Relaxed point defects in Te9BiMg2HgAl5 (P1)

Each is one defect in a periodic cell, named by the atoms that it adds and removes. Nearby atoms may have rearranged, and its site needn't be the most stable one. Unless it was free, the lattice is the bulk crystal's, which may come from another functional.

Br in place of one Te atom (Al15Bi3BrHg3Mg6Te26, charge +1), relaxed in r2SCAN+rVV10:
54
Lattice="-8.7983 7.4396 0.0023 3.8227 -3.3147 -10.3612 -13.7354 -7.4379 0.0034" pbc="T T T"
Mg -3.607 -5.955 -9.528
Mg -11.19 -5.933 -9.487
Te -9.74 0.819 -9.502
Te -2.219 0.831 -9.503
Mg -4.893 1.491 -9.504
Br -8.577 -6.624 -9.165
Mg -9.884 -1.705 -8.451
Mg -2.339 -1.712 -8.463
Te -7.264 -2.657 -8.37
Mg -17.36 -1.821 -8.445
Te -14.713 -2.587 -8.342
Te 0.292 -2.615 -8.322
Al -14.923 -5.147 -7.627
Al -8.687 2.276 -7.631
Al -7.353 -5.094 -7.481
Te -5.017 -6.177 -7.101
Te -12.523 -6.134 -7.061
Te -6.297 1.287 -7.096
Te -18.924 -1.911 -6.158
Te -3.908 -1.929 -6.161
Te -11.416 -1.915 -6.136
Al -5.121 2.973 -5.454
Al -3.817 -4.459 -5.448
Al -11.35 -4.436 -5.424
Bi -8.783 -5.434 -5.182
Bi -10.041 2.001 -5.234
Bi -2.537 2.016 -5.24
Te -14.982 -1.497 -4.41
Te -7.486 -1.486 -4.408
Te 0.019 -1.498 -4.427
Al -17.46 -0.638 -4.363
Al -2.46 -0.611 -4.381
Al -9.968 -0.619 -4.347
Al -14.962 -3.932 -3.363
Al -8.752 3.514 -3.356
Al -7.463 -3.902 -3.336
Te -12.404 -4.473 -2.999
Te -13.698 2.974 -3.033
Te -6.184 2.972 -3.034
Hg -12.393 -7.258 -2.615
Hg -13.667 0.207 -2.607
Hg -6.17 0.203 -2.577
Te -18.626 -0.917 -2.03
Te -11.124 -0.916 -1.991
Te -3.603 -0.89 -2.028
Te -16.294 -4.104 -1.092
Te -8.847 -4.13 -1.092
Te -10.116 3.338 -1.108
Al -17.461 0.78 -0.401
Al -9.947 0.813 -0.407
Al -2.47 0.803 -0.372
Te -13.715 -7.404 -0.028
Te -14.973 -0.004 -0.01
Te -7.49 0.016 -0.004

Br in place of one Te atom (Al15Bi3BrHg3Mg6Te26, charge -1), loosely relaxed in r2SCAN+rVV10:
54
Lattice="-8.7983 7.4396 0.0023 3.8227 -3.3147 -10.3612 -13.7354 -7.4379 0.0034" pbc="T T T"
Te -3.666 -3.282 -10.358
Br -18.237 -3.586 -9.607
Te -8.466 -6.737 -9.469
Mg -11.136 -6.006 -9.494
Mg -3.604 -5.944 -9.523
Te -9.737 0.805 -9.486
Te -2.094 0.739 -9.441
Mg -4.746 1.346 -9.322
Te 0.574 -2.677 -8.594
Mg -2.091 -1.827 -8.492
Mg -9.898 -1.742 -8.455
Te -7.268 -2.659 -8.346
Te -14.557 -2.645 -8.266
Mg -17.168 -1.762 -8.207
Al -8.589 2.295 -7.69
Al -14.851 -5.183 -7.571
Al -7.436 -5.207 -7.628
Te -5.018 -6.158 -7.119
Te -12.467 -6.17 -7.033
Te -6.279 1.223 -6.993
Te -3.845 -1.98 -6.308
Te -18.909 -1.922 -6.057
Te -11.417 -1.933 -6.113
Al -3.803 -4.481 -5.495
Al -11.347 -4.471 -5.354
Al -5.082 2.973 -5.403
Bi -10 2.045 -5.283
Bi -8.767 -5.449 -5.214
Bi -2.502 2.009 -5.188
Te -7.502 -1.532 -4.445
Te -15.069 -1.411 -4.419
Te 0.03 -1.442 -4.38
Al -2.493 -0.687 -4.443
Al -9.951 -0.59 -4.403
Al -17.571 -0.596 -4.194
Al -7.453 -3.951 -3.356
Al -8.772 3.577 -3.368
Al -14.952 -3.818 -3.33
Te -13.665 2.965 -3.071
Te -12.437 -4.487 -2.968
Te -6.217 2.997 -3.008
Hg -13.685 0.19 -2.582
Hg -6.327 0.239 -2.637
Hg -14.027 -6.892 -2.188
Te -3.8 -0.931 -2.153
Te -11.079 -0.841 -2.032
Te -18.912 -0.691 -2.002
Te -16.46 -3.945 -1.16
Te -8.769 -4.14 -1.089
Te -10.057 3.415 -1.047
Al -2.427 0.877 -0.821
Al -17.491 0.731 -0.406
Al -9.959 0.862 -0.368
Te -14.987 -0.025 -0.013

Br in place of one Te atom (Al15Bi3BrHg3Mg6Te26, atomic moments summing to 0.4 μB), relaxed in r2SCAN+rVV10:
54
Lattice="-8.7983 7.4396 0.0023 3.8227 -3.3147 -10.3612 -13.7354 -7.4379 0.0034" pbc="T T T"
Te -11.185 -3.382 -10.338
Mg -11.148 -6.042 -9.489
Mg -3.613 -5.928 -9.511
Te -9.753 0.822 -9.515
Te -2.241 0.813 -9.491
Mg -4.922 1.442 -9.499
Br -8.724 -6.729 -9.242
Te -7.248 -2.426 -8.459
Mg -17.432 -1.723 -8.53
Mg -9.914 -1.717 -8.473
Mg -2.334 -1.735 -8.462
Te -14.787 -2.586 -8.339
Te 0.294 -2.648 -8.341
Al -14.937 -5.14 -7.632
Al -8.686 2.245 -7.626
Te -4.982 -6.192 -7.099
Te -12.547 -6.117 -7.067
Te -6.288 1.282 -7.065
Al -6.668 -4.22 -6.639
Te -18.906 -1.914 -6.159
Te -3.869 -1.976 -6.142
Te -11.425 -1.912 -6.139
Al -5.109 2.99 -5.456
Al -3.824 -4.523 -5.41
Al -11.344 -4.44 -5.417
Bi -8.782 -5.456 -5.314
Bi -10.019 2.001 -5.217
Bi -2.537 2.014 -5.244
Te 0.045 -1.476 -4.455
Te -14.989 -1.5 -4.389
Te -7.503 -1.548 -4.39
Al -17.458 -0.608 -4.37
Al -9.966 -0.622 -4.352
Al -2.441 -0.61 -4.387
Al -7.534 -4.008 -3.353
Al -14.978 -3.939 -3.35
Al -8.706 3.535 -3.391
Te -12.417 -4.468 -2.993
Te -13.734 2.938 -3.001
Te -6.155 2.978 -3.031
Hg -12.392 -7.249 -2.602
Hg -6.19 0.2 -2.62
Hg -13.68 0.181 -2.55
Te -3.624 -0.918 -2.06
Te -18.624 -0.9 -2.03
Te -11.113 -0.92 -1.988
Te -10.099 3.358 -1.175
Te -16.352 -4.139 -1.105
Te -8.847 -4.136 -1.047
Al -17.474 0.781 -0.363
Al -9.936 0.841 -0.446
Al -2.482 0.768 -0.402
Te -7.485 0.03 -0.028
Te -8.807 7.412 -0.038

Br in place of one Te atom (Al15Bi3BrHg3Mg6Te26, atomic moments summing to 0.6 μB), relaxed in HSE06:
54
Lattice="-8.7983 7.4396 0.0023 3.8227 -3.3147 -10.3612 -13.7354 -7.4379 0.0034" pbc="T T T"
Te -3.679 -3.305 -10.355
Te -11.146 -3.284 -10.338
Br -5.258 4.138 -10.005
Te -8.472 -6.646 -9.506
Mg -3.626 -5.977 -9.514
Mg -11.129 -5.931 -9.472
Te -9.736 0.853 -9.505
Te -2.27 0.863 -9.516
Mg -4.932 1.483 -9.481
Mg -9.804 -1.688 -8.465
Mg -2.409 -1.679 -8.454
Te -14.769 -2.639 -8.4
Mg -17.372 -1.714 -8.421
Te -7.2 -2.639 -8.346
Te 0.226 -2.58 -8.291
Al -14.928 -5.151 -7.628
Al -7.409 -5.178 -7.64
Al -8.726 2.298 -7.614
Te -12.542 -6.123 -7.083
Te -5.019 -6.145 -7.102
Te -6.324 1.333 -7.09
Te -11.364 -1.927 -6.179
Te -18.892 -1.933 -6.125
Te -3.94 -1.926 -6.136
Al -3.836 -4.466 -5.458
Al -11.352 -4.448 -5.427
Al -5.096 2.972 -5.433
Bi -8.771 -5.433 -5.259
Bi -10.065 1.99 -5.236
Bi -2.525 1.997 -5.237
Te 0.026 -1.542 -4.472
Te -14.929 -1.495 -4.441
Te -7.476 -1.489 -4.384
Al -17.402 -0.609 -4.374
Al -9.961 -0.626 -4.377
Al -2.41 -0.643 -4.409
Al -14.922 -3.922 -3.397
Al -7.47 -3.941 -3.38
Al -8.756 3.513 -3.403
Te -13.715 2.937 -3.052
Te -12.393 -4.397 -3.034
Te -6.197 2.941 -3.041
Hg -13.689 0.16 -2.555
Hg -6.173 0.179 -2.541
Hg -12.364 -7.302 -2.425
Te -18.442 -1 -2.028
Te -11.096 -0.882 -2.023
Te -3.556 -0.908 -2.034
Te -16.254 -4.138 -1.106
Te -8.814 -4.14 -1.128
Te -10.083 3.353 -1.124
Al -17.437 0.773 -0.428
Al -9.958 0.826 -0.393
Al -2.607 0.829 -0.346

Br in place of one Te atom (Al15Bi3BrHg3Mg6Te26, charge -1), relaxed in HSE06:
54
Lattice="-8.7983 7.4396 0.0023 3.8227 -3.3147 -10.3612 -13.7354 -7.4379 0.0034" pbc="T T T"
Te -3.678 -3.276 -10.356
Br -18.236 -3.59 -9.577
Mg -11.135 -6.006 -9.505
Mg -3.599 -5.942 -9.528
Te -9.736 0.803 -9.475
Te -8.462 -6.734 -9.447
Te -2.082 0.735 -9.449
Mg -4.735 1.336 -9.32
Te 0.57 -2.683 -8.598
Mg -2.089 -1.824 -8.495
Mg -9.899 -1.743 -8.453
Te -7.266 -2.658 -8.342
Te -14.528 -2.644 -8.242
Mg -17.145 -1.758 -8.193
Al -8.589 2.294 -7.689
Al -14.855 -5.181 -7.577
Al -7.427 -5.199 -7.625
Te -5.01 -6.146 -7.128
Te -12.466 -6.147 -7.047
Te -6.276 1.241 -6.998
Te -3.841 -1.988 -6.315
Te -18.907 -1.924 -6.069
Te -11.428 -1.946 -6.126
Al -3.802 -4.481 -5.496
Al -11.35 -4.474 -5.351
Al -5.081 2.977 -5.403
Bi -10.003 2.038 -5.289
Bi -8.771 -5.457 -5.224
Bi -2.505 2.009 -5.195
Al -2.497 -0.684 -4.454
Te -7.511 -1.52 -4.429
Te -15.07 -1.407 -4.402
Te 0.014 -1.434 -4.351
Al -9.96 -0.599 -4.417
Al -17.569 -0.605 -4.206
Al -7.46 -3.949 -3.37
Al -8.78 3.575 -3.379
Al -14.97 -3.82 -3.335
Te -13.68 2.958 -3.084
Te -12.464 -4.485 -2.974
Te -6.231 2.987 -3.018
Hg -13.684 0.189 -2.559
Hg -6.323 0.237 -2.619
Hg -14.02 -6.9 -2.164
Te -3.791 -0.918 -2.169
Te -11.072 -0.835 -2.044
Te -18.876 -0.691 -2.003
Te -16.471 -3.949 -1.166
Te -8.754 -4.144 -1.097
Te -10.037 3.396 -1.05
Al -2.435 0.88 -0.822
Al -17.497 0.739 -0.393
Al -9.966 0.854 -0.363
Te -15.005 -0.021 -0.01
